Relaxed surfaces of TiVGeC (P63mc)

Miller indices refer to the conventional cell with roughly a = 3.0 Å, c = 12.5 Å. A slab's termination, or an adsorbate's site, needn't be the most stable one. Unless it was free, the lattice is the bulk crystal's, which may come from another functional.

A (10-10) slab (8 C, 8 Ge, 8 Ti and 8 V atoms, net moment 1.9 μB), relaxed in r2SCAN:
32
Lattice="3.0314 0 0 0 12.5575 0 0 0 26.076" pbc="T T F"
Ge 1.516 9.522 7.422
Ti 0 7.487 8.358
V 0 11.384 8.455
C 1.516 0.004 9.018
C 1.516 6.268 9.091
Ti 0 1.139 9.919
V 0 5.297 10.028
Ge 0 9.512 10.029
Ge 1.516 3.276 10.636
Ti 1.516 7.475 10.916
V 1.516 11.503 10.881
C 0 0.031 11.707
C 0 6.29 11.765
Ti 1.516 1.2 12.565
V 1.516 5.217 12.633
Ge 1.516 9.556 12.648
Ge 0 3.277 13.428
V 0 11.495 13.443
Ti 0 7.478 13.511
C 1.516 0.011 14.311
C 1.516 6.309 14.369
Ti 0 1.196 15.16
V 0 5.225 15.195
Ge 0 9.555 15.44
Ge 1.516 3.234 16.047
V 1.516 11.576 16.048
Ti 1.516 7.418 16.157
C 0 12.547 16.985
C 0 6.283 17.058
V 1.516 5.105 17.621
Ti 1.516 1.208 17.718
Ge 0 3.244 18.654

A (0001) slab (2 C, 2 Ge, 2 Ti and 2 V atoms, net moment 1.7 μB), relaxed in r2SCAN with the first 3 atoms held:
8
Lattice="3.0314 0 0 -1.5157 2.6252 0 0 0 25.1764" pbc="T T F"
C 0 0 10.373
Ti 1.516 0.875 11.548
Ge 0 1.75 13.629
Ge 1.516 0.875 7.144
V 0 1.75 9.318
V 1.516 0.875 15.596
C 0 0 16.67
Ti 0 1.75 17.793

A (10-11) slab (8 C, 8 Ge, 8 Ti and 8 V atoms, net moment 4 μB), relaxed in r2SCAN with the first 13 atoms held:
32
Lattice="3.0314 0 0 1.5157 12.829 0 0 0 25.8377" pbc="T T F"
C 3.031 5.076 10.967
V 1.516 10.358 11.177
V 1.516 3.854 11.605
Ge 3.031 1.759 12.061
C 3.031 11.222 12.251
Ge 1.516 8.084 12.489
Ti 3.031 5.868 12.92
Ti 1.516 12.193 13.348
C 1.516 4.539 13.536
V 3.031 9.821 13.746
V 3.031 3.317 14.175
Ge 1.516 1.222 14.631
C 1.516 10.685 14.821
Ge 1.516 9.097 7.388
Ti 3.031 6.896 7.884
C 1.516 5.548 8.357
V 3.031 10.724 8.775
V 3.031 4.416 9.093
Ge 1.516 2.273 9.392
C 1.516 11.744 9.586
Ge 3.031 8.572 9.928
Ti 1.516 6.397 10.379
Ti 3.031 12.716 10.665
Ge 3.031 7.502 15.251
Ti 1.516 5.259 15.52
Ti 3.031 11.718 15.903
C 3.031 3.968 16.196
V 1.516 9.355 16.275
V 1.516 2.699 16.55
C 3.031 10.129 17.395
Ge 3.031 0.71 17.514
Ti 1.516 11.105 18.37

A (20-21) slab (16 C, 16 Ge, 16 Ti and 16 V atoms, net moment 6.4 μB), relaxed in r2SCAN with the first 28 atoms held:
64
Lattice="3.0314 0 0 1.5157 25.2518 0 0 0 26.886" pbc="T T F"
Ge 3.031 21.613 11.267
C 3.031 5.704 11.363
Ge 1.516 15.278 11.484
Ti 1.516 0.536 11.703
Ti 1.516 19.453 11.921
C 3.031 11.948 12.016
V 1.516 4.553 12.123
V 1.516 23.469 12.34
Ge 1.516 8.851 12.572
C 3.031 18.193 12.669
Ge 3.031 2.515 12.79
Ti 1.516 13.026 13.008
Ti 3.031 6.69 13.226
C 3.031 24.438 13.321
V 1.516 17.042 13.428
V 3.031 10.706 13.646
Ge 1.516 21.34 13.878
C 1.516 5.431 13.974
Ge 3.031 15.005 14.095
Ti 3.031 0.264 14.314
Ti 3.031 19.18 14.532
C 1.516 11.675 14.627
V 3.031 4.28 14.734
V 3.031 23.196 14.951
Ge 3.031 8.578 15.183
C 1.516 17.92 15.28
Ge 1.516 2.242 15.401
Ti 3.031 12.753 15.619
Ge 1.516 9.376 7.436
Ti 3.031 7.212 8.12
C 1.516 5.914 8.721
V 3.031 11.146 8.657
Ge 1.516 21.872 8.726
C 1.516 12.259 9.355
Ti 3.031 19.707 9.421
V 3.031 4.859 9.567
V 3.031 23.657 9.937
Ge 3.031 9.086 9.978
C 1.516 18.397 10.014
Ge 1.516 2.752 10.093
Ti 3.031 13.276 10.389
Ti 1.516 6.962 10.649
C 1.516 24.735 10.672
V 3.031 17.344 10.864
V 1.516 10.975 11.074
Ti 1.516 6.382 15.849
C 1.516 24.197 15.929
V 3.031 16.766 16
V 1.516 10.468 16.212
C 3.031 5.173 16.663
Ge 1.516 14.69 16.69
Ge 3.031 21.055 16.683
Ti 1.516 0.067 16.904
V 1.516 3.938 17.147
Ti 1.516 18.85 17.169
C 3.031 11.317 17.262
V 1.516 23.008 17.506
C 3.031 17.635 17.962
Ti 1.516 12.466 18.122
Ge 3.031 2.05 18.307
V 1.516 16.41 18.413
C 3.031 23.89 18.546
Ge 3.031 14.432 19.243
Ti 1.516 24.964 19.413
